Relaxed point defects in AsV3Ag4Hg4O16 (P2)

Each is one defect in a periodic cell, named by the atoms that it adds and removes. Nearby atoms may have rearranged, and its site needn't be the most stable one. Unless it was free, the lattice is the bulk crystal's, which may come from another functional.

One interstitial V atom (Ag12As3Hg12O48V10, charge +5), loosely relaxed in r2SCAN:
85
Lattice="0 10.1509 0 -9.7652 0 5.8866 0.7936 0 11.773" pbc="T T T"
As 0.003 3.894 0.081
O -0.968 2.796 1.005
O -2.727 5.209 1.939
O -0.588 7.169 1.906
O -3.762 1.783 2.274
V -1.798 6.207 2.899
Ag -1.496 9.788 2.933
Hg -1.483 2.914 3.018
V -5.053 1.117 3.23
O -2.761 7.473 3.693
O -5.985 2.485 3.816
O -0.867 5.291 3.98
O -4.615 0.102 4.684
O -0.331 9.845 4.753
O -3.88 4.843 4.876
O -5.66 7.764 4.891
O -2.058 2.648 5.017
O -7.261 10.066 5.077
Ag -2.544 0.292 5.572
V -5.915 9.286 5.632
Ag -6.39 5.531 5.691
Hg -2.921 7.277 5.723
Hg -6.498 2.573 5.855
As -3.012 3.815 5.899
Ag 0.14 5.416 5.919
O -4.064 2.733 6.765
O -0.357 7.93 6.786
O -2.059 4.747 6.926
O -8.68 4.836 6.875
O -7.072 8.355 7.2
O -5.042 9.785 7.304
O -5.392 5.417 7.578
O -1.806 0.485 7.703
O -3.245 7.332 7.727
O -9.072 0.511 7.829
O -6.978 2.377 7.874
O 0.044 2.547 8.065
V -6.11 8.979 8.432
V -4.389 6.307 8.567
V -7.993 1.321 8.792
Hg -4.381 2.907 8.813
Ag -7.773 4.667 8.812
Hg -0.99 7.965 8.753
V -0.952 1.342 8.902
Ag -1.093 4.701 8.941
Ag -3.532 10.054 8.97
Hg -8.814 7.35 9.195
O -5.416 7.648 9.375
O -6.86 0.037 9.46
O 0.005 0.21 9.728
O -3.671 5.278 9.683
O -8.806 2.337 9.921
O -2.056 2.21 9.991
O -6.758 4.91 10.708
O -1.776 7.819 10.663
O -5.065 2.59 10.769
O -7.889 7.986 10.893
O -0.168 4.961 10.957
O -3.804 9.914 11.083
Ag -2.572 5.217 11.59
Hg -5.914 6.923 11.646
As -5.904 3.791 11.688
Hg 0.722 7.283 11.692
Ag -5.995 0.429 11.837
V -2.764 8.727 11.784
V -9.108 9.017 11.762
Hg -9.341 2.355 11.922
Hg -2.588 1.963 11.992
O -6.92 2.794 12.641
O -4.857 4.738 12.618
O -3.824 7.52 12.551
O -8.238 0.001 12.658
O -1.784 9.505 12.901
O -8.593 5.477 13.694
O -6.579 7.477 13.696
O -5.22 0.159 14.046
Hg -4.335 7.626 14.593
Hg -7.472 3.157 14.706
Ag -4.159 4.598 14.719
V -7.564 6.419 14.656
Ag -7.508 9.857 14.793
O -6.595 5.339 15.57
O -8.455 7.595 15.662
O -8.109 2.77 16.752
Ag -8.969 0.388 17.595

One interstitial V atom (Ag12As3Hg12O48V10, charge +4, atomic moments summing to 0.8 μB), loosely relaxed in r2SCAN:
85
Lattice="0 10.1509 0 -9.7652 0 5.8866 0.7936 0 11.773" pbc="T T T"
As -0.006 3.88 0.043
O -0.978 2.81 1.001
O -2.683 5.303 1.891
O -0.645 7.34 2.009
O -3.743 1.764 2.295
V -1.8 6.309 2.891
Ag -1.443 9.726 2.852
Hg -1.484 2.986 3.015
Ag -4.882 4.576 2.969
V -5.039 1.087 3.237
O -2.862 7.504 3.705
O -5.966 2.47 3.82
O -0.939 5.338 3.999
O -4.62 0.083 4.688
O -0.388 9.88 4.743
O -3.945 4.837 4.922
O -5.69 7.742 4.905
O -2.082 2.67 5.003
O -7.279 10.059 5.029
Ag -2.53 0.275 5.49
V -5.963 9.262 5.626
Ag -6.404 5.524 5.683
Hg -2.937 7.307 5.734
Hg -6.47 2.55 5.845
As -3.017 3.826 5.909
Ag 0.144 5.51 5.886
O -4.042 2.745 6.805
O -8.671 4.81 6.824
O -0.38 7.944 6.792
O -2.044 4.774 6.901
O -7.085 8.384 7.151
O -5.065 9.772 7.285
O -5.381 5.431 7.578
O -1.832 0.531 7.677
O -3.249 7.34 7.743
O -9.07 0.547 7.788
O -6.942 2.353 7.86
O 0.018 2.588 8.059
V -6.128 8.976 8.41
V -4.389 6.317 8.587
Ag -7.552 4.461 8.694
V -7.998 1.316 8.777
Hg -0.973 7.96 8.764
V -0.952 1.349 8.882
Hg -4.304 2.897 8.864
Ag -1.083 4.726 8.909
Ag -3.531 10.025 8.929
Hg -8.482 6.867 9.295
O -6.855 0.053 9.435
O -5.431 7.66 9.367
O -0.002 0.192 9.684
O -3.639 5.267 9.667
O -8.816 2.325 9.907
O -2.033 2.194 10.007
O -1.837 7.811 10.639
O -6.629 4.87 10.706
O -4.966 2.567 10.833
O -0.168 4.945 10.917
O -7.883 8.198 10.996
O -3.86 9.918 11.032
Ag -2.56 5.286 11.573
As -5.816 3.771 11.74
Hg -6.056 6.934 11.693
V -2.832 8.729 11.747
Ag -6.03 0.417 11.846
Hg 0.697 7.312 11.816
V -9.156 9.099 11.788
Hg -9.342 2.397 11.915
Hg -2.565 1.923 12.009
O -3.903 7.535 12.506
O -8.358 0.132 12.719
O -6.878 2.777 12.651
O -4.79 4.712 12.692
O -1.843 9.517 12.854
O -8.606 5.508 13.674
O -6.589 7.489 13.8
O -5.204 0.142 14.036
Hg -4.333 7.589 14.584
Hg -7.464 3.107 14.704
V -7.601 6.401 14.709
Ag -7.495 9.852 14.758
O -6.643 5.277 15.579
O -8.497 7.519 15.76
O -8.137 2.719 16.734
Ag -8.976 0.377 17.557

One interstitial As atom (Ag12As4Hg12O48V9, charge +3), loosely relaxed in r2SCAN:
85
Lattice="0 10.1509 0 -9.7652 0 5.8866 0.7936 0 11.773" pbc="T T T"
O -0.972 2.54 0.888
As -0.43 9.29 1.045
O -0.496 7.654 1.851
O -2.342 5.389 2.029
Hg -1.588 3.039 2.851
V -1.419 6.47 2.946
Hg -4.842 7.784 3.176
O -5.946 2.382 3.725
O -4.078 0.171 3.791
O -0.343 5.561 3.843
Ag -1.874 10.02 3.826
O -2.405 7.502 3.958
O -3.985 4.971 4.788
O -2.142 2.802 4.862
O -7.148 9.956 5.056
O -0.191 10.064 5.143
O -5.354 7.716 5.176
Hg -6.487 2.235 5.706
As -3.056 3.961 5.766
Hg -9.263 6.62 5.81
Ag -3.514 0.504 5.905
Hg 0.285 2.295 5.852
Ag -6.212 5.343 5.886
Hg -2.798 7.353 5.996
V -6.323 8.865 6.091
O -4.094 2.884 6.658
O -2.05 4.913 6.728
O -8.895 4.656 6.816
O -7.515 7.918 7.008
O -0.506 7.94 7.014
O -5.375 9.789 7.12
O -7.359 2.036 7.563
O -2.454 0.446 7.762
O -0.17 2.256 7.846
O -5.414 5.422 7.895
O -3.335 7.464 7.978
O -9.526 0.084 8.235
V -1.381 1.302 8.72
Hg -4.604 3.069 8.682
V -8.187 1.197 8.799
Ag -7.826 4.636 8.762
Ag -1.155 4.716 8.756
V -4.388 6.382 8.872
Hg -7.769 7.778 9.042
Hg -1.003 7.917 9.014
Ag -4.456 9.827 9.116
O -0.648 0.16 9.731
O -7.11 0.266 9.654
O -8.907 2.463 9.746
O -2.308 2.496 9.658
O -3.462 5.355 9.84
O -5.346 7.524 9.838
O -5.196 2.709 10.65
O -0.273 4.729 10.816
O -6.983 4.926 10.767
O -8.263 7.704 11.013
O -1.571 7.77 11.022
O -3.455 9.885 11.076
Ag -6.037 0.411 11.549
Hg -2.704 2.339 11.652
As 0.684 3.658 11.702
As -6.031 3.854 11.653
Ag -9.316 5.436 11.791
Ag -2.554 5.371 11.842
Hg -5.826 7.206 11.818
V -2.53 8.826 11.976
V -9.139 8.922 11.976
O -6.967 2.73 12.569
O -4.961 4.765 12.591
O -3.491 7.772 12.95
O -8.05 9.797 12.906
O -1.345 9.734 13.045
O -5.019 0.352 13.496
O -3.014 2.327 13.673
O -8.422 5.305 13.794
O -6.293 7.274 13.821
V -4.122 1.282 14.565
Hg -7.567 3 14.564
Ag -4.123 4.685 14.606
V -7.414 6.285 14.748
Ag -6.806 9.571 14.659
O -8.36 7.49 15.644
O -6.525 5.266 15.787
Ag -8.521 0.25 16.587
O -8.127 2.639 16.583

O in place of one Ag atom (Ag11As3Hg12O49V9, charge +1), loosely relaxed in r2SCAN:
84
Lattice="0 10.1509 0 -9.7652 0 5.8866 0.7936 0 11.773" pbc="T T T"
Ag -0.033 0.277 0.042
O -1.019 2.75 0.951
O -0.692 7.283 1.882
O -2.826 5.305 2.027
V -1.656 6.28 2.9
V -4.866 1.24 2.972
Hg -1.454 2.876 2.989
Ag -4.725 4.785 3.048
Ag -1.5 9.853 3.014
O -0.65 5.227 3.772
O -3.874 0.248 3.919
O -5.907 2.291 3.942
O -2.435 7.499 3.881
O -6.392 5.166 4.232
O -3.656 4.977 4.853
O -5.409 7.937 4.907
O -7.423 9.951 4.944
O -0.472 10.017 4.947
O -2.05 2.65 4.994
Hg -3.063 7.338 5.834
Ag -3.052 0.34 5.92
Hg -6.361 2.265 5.948
As -9.727 3.785 5.938
As -2.892 3.862 5.89
Hg -9.685 7.115 5.858
V -6.446 8.938 5.905
O -3.958 2.867 6.797
O -7.491 7.864 6.849
O -0.698 7.944 6.846
O -8.765 4.766 6.897
O -1.862 4.784 6.852
O -5.484 9.915 6.899
O -3.546 7.408 7.813
O -8.876 0.32 7.937
O -2.16 0.313 7.883
O -0.011 2.255 7.932
O -6.774 2.307 7.957
O -5.541 5.332 8.005
V -4.509 6.351 8.83
Hg -7.94 7.911 8.832
Hg -1.166 7.927 8.833
V -1.147 1.237 8.865
V -7.861 1.266 8.896
Hg -4.48 3.08 8.853
Ag -1.082 4.614 8.881
Ag -7.732 4.691 8.869
Ag -4.541 9.874 8.876
O -5.444 7.557 9.742
O -0.257 0.187 9.839
O -8.831 2.437 9.832
O -2.119 2.401 9.794
O -3.456 5.37 9.77
O -6.963 0.218 9.877
O -0.08 4.826 10.831
O -8.469 7.739 10.802
O -1.568 7.768 10.829
O -3.477 9.955 10.804
O -5.023 2.759 10.889
O -6.826 4.938 10.974
Ag -9.355 5.407 11.528
Ag -2.5 5.46 11.689
Hg -5.955 7.34 11.699
Ag -5.937 0.353 11.782
Hg -9.338 2.238 11.812
Hg -2.602 2.251 11.797
V -9.361 8.927 11.786
V -2.541 8.927 11.774
As -5.895 3.86 11.892
O -6.885 2.741 12.749
O -3.59 7.872 12.728
O -8.303 9.806 12.783
O -1.559 9.887 12.764
O -4.843 4.777 12.87
O -8.754 5.584 13.621
O -6.465 7.275 13.688
O -5.028 0.246 13.756
O -3.06 2.339 13.807
V -7.604 6.326 14.568
Hg -4.125 8.03 14.702
Hg -7.473 2.581 14.794
Ag -7.525 9.798 14.78
O -6.801 4.894 15.387
O -8.325 7.448 15.659
O -8.077 2.562 16.844

O in place of one Ag atom (Ag11As3Hg12O49V9, charge -1), loosely relaxed in r2SCAN:
84
Lattice="0 10.1509 0 -9.7652 0 5.8866 0.7936 0 11.773" pbc="T T T"
O -1.082 2.789 0.963
O -2.58 5.473 1.971
O -0.486 7.419 2.018
Ag -4.742 4.67 2.919
Hg -1.505 2.932 2.996
V -1.52 6.355 2.951
Hg -4.83 7.991 2.988
Ag -1.496 9.899 3.031
O -0.57 5.223 3.807
O -3.91 0.254 3.865
O -5.959 2.246 3.882
O -2.386 7.516 3.949
O -6.493 5.127 4.577
O -3.713 4.919 4.918
O -7.367 9.881 4.939
O -2.013 2.646 5.01
O -5.337 7.884 4.959
O -0.466 9.988 4.968
Ag 0.378 5.39 5.749
Ag -3.144 0.354 5.89
As -2.881 3.851 5.905
Hg -9.683 7.222 5.94
Hg -3.045 7.248 5.884
V -6.37 8.931 5.929
Hg -6.474 3.534 6.006
O -3.967 2.824 6.773
O -8.794 4.785 6.818
O -1.82 4.74 6.868
O -7.386 7.854 6.896
O -0.652 7.895 6.878
O -5.387 9.88 6.922
O -8.87 0.332 7.823
O -2.112 0.302 7.808
O -6.797 2.349 7.768
O 0.04 2.214 7.889
O -3.521 7.313 7.879
O -5.553 5.264 7.971
V -7.83 1.305 8.729
V -1.104 1.21 8.808
Hg -4.503 2.938 8.807
Ag -7.87 4.746 8.833
Ag -1.143 4.628 8.915
V -4.542 6.271 8.856
Hg -7.854 7.948 8.879
Hg -1.144 7.885 8.863
Ag -4.504 9.842 8.902
O -6.9 0.265 9.711
O -8.834 2.387 9.735
O -0.234 0.13 9.778
O -2.097 2.336 9.763
O -3.549 5.276 9.818
O -5.459 7.448 9.823
O -5.093 2.7 10.814
O -3.474 9.94 10.822
O -6.996 4.846 10.879
O -0.198 4.868 10.852
O -8.411 7.765 10.853
O -1.587 7.754 10.858
Ag -5.977 0.308 11.703
Hg -9.304 2.21 11.744
Hg -2.628 2.231 11.759
As -6 3.82 11.78
As 0.731 3.815 11.792
Ag -2.611 5.409 11.755
Hg -5.934 7.216 11.808
V -9.344 8.916 11.819
V -2.535 8.918 11.802
O -6.933 2.684 12.678
O -4.999 4.804 12.709
O -3.576 7.871 12.763
O -8.29 9.816 12.801
O -1.529 9.874 12.766
O -5.075 0.23 13.697
O -3.114 2.367 13.748
O -8.663 5.552 13.675
O -6.426 7.273 13.819
V -4.145 1.251 14.702
V -7.581 6.303 14.68
Hg -7.38 2.557 14.794
Ag -7.433 9.771 14.769
O -6.883 4.874 15.518
O -8.394 7.426 15.719
O -8.174 2.599 16.819
Ag -8.932 0.291 17.589

O in place of one Ag atom (Ag11As3Hg12O49V9, charge -3), loosely relaxed in r2SCAN:
84
Lattice="0 10.1509 0 -9.7652 0 5.8866 0.7936 0 11.773" pbc="T T T"
O -0.39 7.204 1.821
O -2.496 5.217 2.14
Hg -1.485 2.913 2.676
V -1.379 6.312 2.901
Hg -4.859 7.965 3.036
Ag -1.448 9.89 3.105
O -3.998 0.265 3.783
O -2.29 7.54 3.838
O -0.44 5.38 3.931
O -5.962 2.34 3.992
O -2.048 2.763 4.727
O -3.959 4.909 4.803
O -5.324 7.902 5.017
O -7.244 9.976 4.993
O -0.56 9.902 5.095
Hg -6.377 3.708 5.553
As -2.991 3.854 5.686
Ag -3.092 0.389 5.758
Hg 0.27 2.278 5.843
Hg -2.891 7.284 5.802
Ag 0.382 5.405 5.885
Hg -8.777 6.378 6.048
V -6.26 9.045 5.997
O -3.916 2.677 6.52
O -6.976 5.325 6.637
O -1.984 4.807 6.654
O -5.22 9.999 6.943
O -7.283 8.093 7.036
O -0.534 7.835 7.07
O -9.499 4.169 7.246
O -2.095 0.232 7.707
O -8.972 0.306 7.805
O -3.472 7.456 7.762
O -6.905 2.254 7.91
O -0.167 2.351 7.853
O -4.855 4.994 8.294
Hg -4.713 2.663 8.558
V -1.265 1.257 8.74
Ag -1.111 4.672 8.682
Ag -7.45 4.805 8.664
V -7.958 1.244 8.799
V -4.153 6.358 8.94
Ag -4.459 9.821 8.948
Hg -7.882 7.958 8.983
Hg -0.927 7.904 9.077
O -2.449 2.284 9.579
O -9.03 2.312 9.747
O -7.053 0.162 9.788
O -0.336 0.294 9.776
O -5.348 7.366 9.802
O -2.89 5.827 9.932
O -5.232 2.689 10.748
O -0.181 4.664 10.697
O -7.221 4.749 10.804
O -3.507 9.921 10.909
O -8.398 7.803 10.967
O -1.375 7.962 11.064
Hg -2.935 2.228 11.646
Ag -6.08 0.334 11.726
As 0.505 3.489 11.69
As -6.106 3.839 11.679
Hg -5.891 7.307 11.774
Ag -2.341 5.466 11.925
V -2.518 8.948 11.929
V -9.342 8.921 11.953
O -0.592 2.304 12.296
O -5.061 4.897 12.471
O -6.974 2.752 12.708
O -3.548 7.813 12.832
O -8.353 9.934 12.882
O -1.689 9.941 12.988
O -5.24 0.365 13.739
O -3.272 2.429 13.71
O -8.569 5.415 13.746
O -6.552 7.538 13.703
Ag -4.069 4.824 14.514
V -7.449 6.326 14.641
V -4.231 1.328 14.714
Hg -7.538 2.924 14.714
Ag -7.431 9.841 14.855
O -6.365 5.207 15.3
O -8.294 7.287 15.826
O -8.065 2.588 16.718
Ag -8.895 0.144 17.516

O in place of one Ag atom (Ag11As3Hg12O49V9, charge -2, atomic moments summing to 0.9 μB), loosely relaxed in r2SCAN:
84
Lattice="0 10.1509 0 -9.7652 0 5.8866 0.7936 0 11.773" pbc="T T T"
O -0.333 7.216 1.979
O -2.477 5.223 2.116
Hg -1.587 2.829 2.744
V -1.39 6.273 2.97
Hg -4.824 7.988 3.057
Ag -1.436 9.851 3.136
O -3.989 0.306 3.759
O -6.047 2.284 3.881
O -2.304 7.507 3.875
O -0.53 5.304 4.027
O -3.96 4.844 4.733
O -2.058 2.718 4.806
O -5.288 7.911 5.037
O -7.246 9.92 5.029
O -0.582 9.868 5.126
Hg -6.334 3.678 5.427
As -3.021 3.841 5.704
Ag -3.13 0.376 5.773
Hg 0.282 2.237 5.809
Hg -2.909 7.212 5.826
V -6.244 9.015 6.036
Hg -8.944 6.576 6.11
V 0.398 8.898 6.109
O -4.029 2.705 6.521
O -6.977 5.328 6.457
O -2.076 4.791 6.733
O -5.23 9.995 6.979
O -0.572 7.794 7.093
O -7.221 8.007 7.096
O -9.381 4.331 7.291
O -8.877 0.243 7.732
O -2.112 0.262 7.727
O -3.59 7.339 7.748
O -0.126 2.344 7.834
O -6.942 2.319 7.902
Ag -7.391 4.717 8.38
O -5.189 5.025 8.539
Hg -4.67 2.66 8.573
V -1.228 1.266 8.738
Ag -1.049 4.679 8.726
V -7.954 1.234 8.757
V -4.246 6.357 9.007
Hg -7.859 8.043 9.035
Ag -4.445 9.843 8.993
Hg -0.923 7.868 9.098
O -2.361 2.343 9.592
O -9.133 2.189 9.682
O -7.015 0.194 9.768
O -0.32 0.287 9.775
O -2.954 5.744 9.903
O -5.244 7.528 9.882
O -7.38 4.534 10.561
O -5.208 2.681 10.711
O -0.17 4.736 10.8
O -3.398 9.941 10.917
O -8.39 7.807 11.003
O -1.332 7.901 11.086
As -6.198 3.828 11.539
Hg -2.868 2.275 11.622
Ag -6.08 0.363 11.703
As 0.589 3.586 11.769
Ag -9.355 5.365 11.812
Hg -5.86 7.436 11.828
Ag -2.369 5.473 11.907
V -2.444 8.952 11.941
O -5.266 4.991 12.321
O -0.487 2.402 12.42
O -7 2.748 12.634
O -3.499 7.847 12.856
O -8.396 9.917 12.93
O -1.582 9.939 12.982
O -5.197 0.306 13.671
O -3.284 2.451 13.656
O -6.559 7.602 13.741
O -8.504 5.381 13.764
Ag -4.046 4.852 14.328
V -4.236 1.312 14.643
V -7.374 6.316 14.641
Hg -7.576 2.961 14.665
Ag -7.404 9.847 14.872
O -6.229 5.237 15.252
O -8.223 7.245 15.84
O -8.047 2.674 16.73
Ag -8.884 0.196 17.49

O in place of one Hg atom (Ag12As3Hg11O49V9, charge +2), loosely relaxed in r2SCAN:
84
Lattice="0 10.1509 0 -9.7652 0 5.8866 0.7936 0 11.773" pbc="T T T"
Ag -0.054 0.385 0.039
O -0.936 2.759 0.877
O -0.672 7.355 1.861
O -2.666 5.35 1.963
Hg -1.44 2.96 2.876
V -1.663 6.381 2.873
Ag -1.275 9.737 2.938
V -4.896 1.19 3.008
Ag -4.888 4.628 3.023
O -2.607 7.601 3.746
O -5.906 2.38 3.899
O -0.704 5.37 3.897
O -4.001 0.236 4.071
O -2.032 2.676 4.845
O -0.254 9.983 4.813
O -3.759 4.961 4.958
O -5.613 7.715 4.951
O -7.511 9.805 5.245
Ag -6.354 5.29 5.738
Hg -3.037 7.446 5.739
As -2.81 3.867 5.826
Ag 0.102 5.795 5.801
Ag -2.96 0.374 5.941
Hg -6.351 2.173 5.879
As -9.689 3.833 5.856
V -6.52 8.708 6.085
O -1.599 4.674 6.741
O -3.75 2.804 6.789
O -8.567 4.651 6.813
O -0.745 8.18 6.894
O -7.515 7.364 7.004
O -5.478 9.566 7.052
O -3.39 7.345 7.732
O 0.003 2.14 7.8
O -5.391 5.332 7.803
O -8.884 0.384 7.909
O -6.642 2.158 7.88
O -2.226 0.343 7.964
O -7.704 7.098 8.305
V -4.352 6.292 8.736
V -1.106 1.255 8.84
Hg -4.404 3.001 8.781
V -7.82 1.276 8.871
Ag -1.075 4.673 8.915
Ag -7.876 4.866 8.901
Hg -1.229 8.057 8.877
Ag -4.678 9.781 9.069
O -3.304 5.234 9.636
O -8.701 2.605 9.724
O -1.987 2.476 9.79
O -5.134 7.446 9.769
O -0.229 0.193 9.851
O -6.98 0.269 9.934
O -5.056 2.684 10.764
O -6.82 4.937 10.835
O -1.751 7.74 10.849
O -0.077 4.954 10.887
O -3.53 10.045 10.927
O -8.472 7.51 11.084
Hg -6.126 7.261 11.568
Hg -9.285 2.226 11.682
Hg -2.61 2.214 11.75
As -5.877 3.853 11.733
Ag -2.638 5.447 11.705
Hg 0.683 7.318 11.681
V -9.248 8.917 11.807
Ag -5.994 0.351 11.885
V -2.664 8.901 11.853
O -6.858 2.776 12.663
O -4.777 4.735 12.666
O -3.78 7.872 12.742
O -8.153 9.803 12.766
O -1.603 9.761 12.845
O -6.635 7.201 13.598
O -8.922 5.5 13.715
O -3.059 2.16 13.757
O -5.149 0.165 13.912
V -7.684 6.325 14.628
Hg -7.455 2.95 14.662
Hg -4.334 7.884 14.721
Ag -7.534 9.825 14.906
O -6.78 5.22 15.561
O -8.407 7.575 15.643
O -8.136 2.651 16.63

O in place of one Hg atom (Ag12As3Hg11O49V9, charge -2), loosely relaxed in r2SCAN:
84
Lattice="0 10.1509 0 -9.7652 0 5.8866 0.7936 0 11.773" pbc="T T T"
O -0.943 2.781 0.885
O -2.462 5.362 1.986
O -0.588 7.556 1.955
Hg -1.47 3.04 2.893
V -1.475 6.386 2.916
Hg -4.87 7.965 2.945
Ag -1.557 9.939 2.938
V -4.916 1.307 2.975
Ag -4.903 4.7 2.985
O -0.406 5.4 3.794
O -3.939 0.242 3.903
O -5.868 2.356 3.915
O -2.468 7.413 3.931
O -2.049 2.784 4.888
O -5.411 7.712 4.898
O -7.314 9.832 4.895
O -0.645 9.943 4.93
O -4.062 4.816 5.028
Ag -9.575 0.407 5.803
Ag -6.378 4.006 5.77
Ag -3.113 0.366 5.928
As -2.954 3.869 5.875
Hg -9.709 7.315 5.886
Hg -3.069 7.26 5.895
V -6.363 8.836 5.876
V 0.335 8.949 5.89
O -1.924 4.926 6.704
O -8.902 4.981 6.672
O -0.648 7.829 6.832
O -5.293 9.712 6.839
O -3.708 2.716 6.886
O -7.415 7.827 6.878
O -7.387 2.685 7.497
O -2.023 0.215 7.853
O -8.9 0.263 7.869
O -0.076 2.343 7.866
O -5.528 5.312 7.897
O -3.526 7.37 7.891
O -6.344 1.827 8.093
Ag -1.063 4.689 8.699
Ag -7.827 4.804 8.698
V -1.067 1.218 8.816
V -7.93 1.267 8.828
V -4.558 6.313 8.841
Hg -1.101 7.892 8.824
Ag -4.52 9.827 8.839
Hg -4.365 3.047 8.862
Hg -7.908 7.964 8.854
O -0.087 0.222 9.768
O -2.109 2.259 9.803
O -8.898 2.453 9.771
O -3.567 5.335 9.823
O -5.508 7.479 9.785
O -7.187 0.22 9.965
O -0.373 4.827 10.754
O -6.921 4.901 10.809
O -8.441 7.826 10.831
O -1.593 7.823 10.809
O -3.575 9.91 10.779
O -5.01 2.787 10.878
As 0.712 3.91 11.669
Ag -9.282 5.424 11.678
Ag -5.999 0.376 11.754
Hg -2.578 2.216 11.806
Hg -9.36 2.277 11.763
As -5.952 3.917 11.776
Ag -2.621 5.405 11.791
Hg -5.99 7.348 11.78
V -2.572 8.947 11.752
O -6.892 2.792 12.694
O -4.993 4.924 12.737
O -3.549 7.868 12.741
O -1.592 9.969 12.679
O -8.47 9.924 12.774
O -5.089 0.34 13.714
O -8.438 5.373 13.69
O -3.037 2.392 13.797
O -6.462 7.465 13.776
Hg -7.327 2.94 14.745
V -7.45 6.313 14.698
Ag -7.403 9.858 14.684
O -6.509 5.276 15.64
O -8.466 7.384 15.654
O -8.161 2.754 16.65

O in place of one Hg atom (Ag12As3Hg11O49V9, charge +1, atomic moments summing to 0.9 μB), loosely relaxed in r2SCAN:
84
Lattice="0 10.1509 0 -9.7652 0 5.8866 0.7936 0 11.773" pbc="T T T"
O -0.928 2.762 0.896
O -2.647 5.322 1.946
O -0.633 7.31 1.865
Hg -1.426 2.924 2.91
V -1.638 6.33 2.866
V -4.901 1.189 3.036
Ag -4.88 4.614 3.016
Ag -1.329 9.773 2.952
O -2.585 7.535 3.751
O -5.917 2.372 3.923
O -0.668 5.316 3.875
O -4.026 0.202 4.085
O -0.301 9.976 4.819
O -2.066 2.647 4.871
O -5.601 7.721 4.943
O -3.797 4.929 4.96
O -7.429 9.872 5.148
Ag -6.325 5.257 5.706
Hg -3.009 7.387 5.743
As -2.834 3.853 5.84
Ag 0.177 5.722 5.788
Ag -2.938 0.343 5.939
Hg -6.346 2.209 5.914
As -9.68 3.833 5.879
V -6.464 8.806 6.015
O -1.655 4.698 6.735
O -3.785 2.806 6.816
O -8.555 4.666 6.825
O -0.765 8.116 6.869
O -7.514 7.508 7.016
O -5.413 9.665 6.973
O -3.43 7.334 7.728
O -8.795 0.324 7.846
O -0.038 2.169 7.83
O -5.493 5.368 7.809
O -6.646 2.191 7.919
O -2.245 0.333 7.985
O -7.604 7.286 8.293
V -4.422 6.304 8.738
Hg -4.42 2.998 8.821
V -7.809 1.224 8.869
V -1.133 1.257 8.866
Ag -1.094 4.677 8.922
Ag -7.903 4.786 8.907
Hg -1.231 8.024 8.853
Ag -4.616 9.834 9.013
O -3.406 5.233 9.633
O -8.759 2.48 9.745
O -0.233 0.202 9.847
O -2.017 2.464 9.83
O -5.182 7.482 9.761
O -6.942 0.219 9.902
O -5.078 2.694 10.808
O -6.832 4.95 10.829
O -1.734 7.758 10.823
O -0.053 4.947 10.896
O -3.525 10.044 10.928
O -8.474 7.556 11.036
Hg -6.124 7.31 11.586
Hg -9.324 2.17 11.711
Ag -2.628 5.403 11.672
Hg 0.659 7.305 11.668
Ag 0.726 0.349 11.811
Hg -2.618 2.222 11.794
As -5.918 3.869 11.756
V -9.275 8.903 11.791
V -2.646 8.905 11.837
Ag -5.978 0.347 11.867
O -6.927 2.799 12.668
O -4.846 4.744 12.72
O -3.735 7.858 12.738
O -8.205 9.811 12.753
O -1.593 9.769 12.838
O -6.588 7.27 13.632
O -8.81 5.492 13.689
O -3.036 2.169 13.809
O -5.129 0.188 13.899
V -7.641 6.341 14.631
Hg -7.476 2.959 14.68
Hg -4.289 7.877 14.712
Ag -7.548 9.86 14.856
O -6.723 5.238 15.554
O -8.419 7.567 15.641
O -8.116 2.651 16.658

O in place of one Hg atom (Ag12As3Hg11O49V9, charge -1, atomic moments summing to 0.9 μB), loosely relaxed in r2SCAN:
84
Lattice="0 10.1509 0 -9.7652 0 5.8866 0.7936 0 11.773" pbc="T T T"
O -0.947 2.763 0.899
O -0.611 7.558 1.928
O -2.468 5.36 2.007
Hg -1.512 3.014 2.889
V -1.46 6.39 2.912
V -4.938 1.332 3.003
Hg -4.869 7.996 2.986
Ag -1.577 9.932 2.962
O -0.333 5.411 3.754
O -3.936 0.295 3.933
O -5.885 2.4 3.933
O -2.419 7.417 3.948
O -2.007 2.789 4.899
O -5.378 7.805 4.948
O -0.591 9.954 4.915
O -4.014 4.833 4.952
O -7.369 9.847 4.951
Ag -6.287 4.078 5.694
As -2.946 3.884 5.847
Hg -9.713 7.314 5.878
Hg -3.051 7.266 5.9
V -6.384 8.878 5.926
V 0.356 8.946 5.893
Ag -3.138 0.373 5.951
O -1.93 4.923 6.717
O -8.91 4.97 6.736
O -3.768 2.749 6.833
O -7.409 7.813 6.897
O -0.648 7.858 6.851
O -5.375 9.803 6.916
O -7.332 2.877 7.469
O -8.883 0.277 7.846
O -2.04 0.25 7.845
O -0.064 2.355 7.89
O -5.519 5.294 7.899
O -3.544 7.382 7.89
O -6.437 1.946 8.026
Ag -7.987 4.668 8.711
Ag -1.053 4.698 8.719
V -1.065 1.223 8.82
Hg -4.294 3.049 8.845
V -4.549 6.293 8.835
Hg -1.101 7.904 8.841
V -7.921 1.205 8.862
Hg -7.904 7.911 8.863
Ag -4.459 9.781 8.854
O -0.094 0.199 9.749
O -2.094 2.26 9.824
O -8.866 2.392 9.782
O -3.537 5.307 9.802
O -5.51 7.427 9.8
O -7.102 0.165 9.902
O -7.019 4.789 10.708
O -5.062 2.726 10.805
O -0.322 4.84 10.77
O -8.442 7.802 10.833
O -1.608 7.82 10.82
O -3.598 9.894 10.827
As -6.009 3.862 11.696
As 0.721 3.893 11.698
Ag -9.339 5.451 11.706
Ag -5.992 0.355 11.782
Hg -2.602 2.207 11.816
Hg -9.359 2.27 11.779
Ag -2.609 5.405 11.792
Hg -5.964 7.324 11.792
V -2.572 8.938 11.784
O -5.069 4.913 12.626
O -6.91 2.752 12.667
O -8.416 9.921 12.745
O -1.585 9.972 12.694
O -3.53 7.857 12.79
O -8.447 5.38 13.692
O -5.114 0.336 13.78
O -3.083 2.413 13.791
O -6.453 7.464 13.775
Hg -7.319 2.941 14.742
Ag -4.102 4.713 14.653
V -7.437 6.305 14.691
Ag -7.406 9.851 14.7
O -6.47 5.251 15.594
O -8.431 7.379 15.663
O -8.118 2.762 16.688
Ag -8.809 0.408 17.56
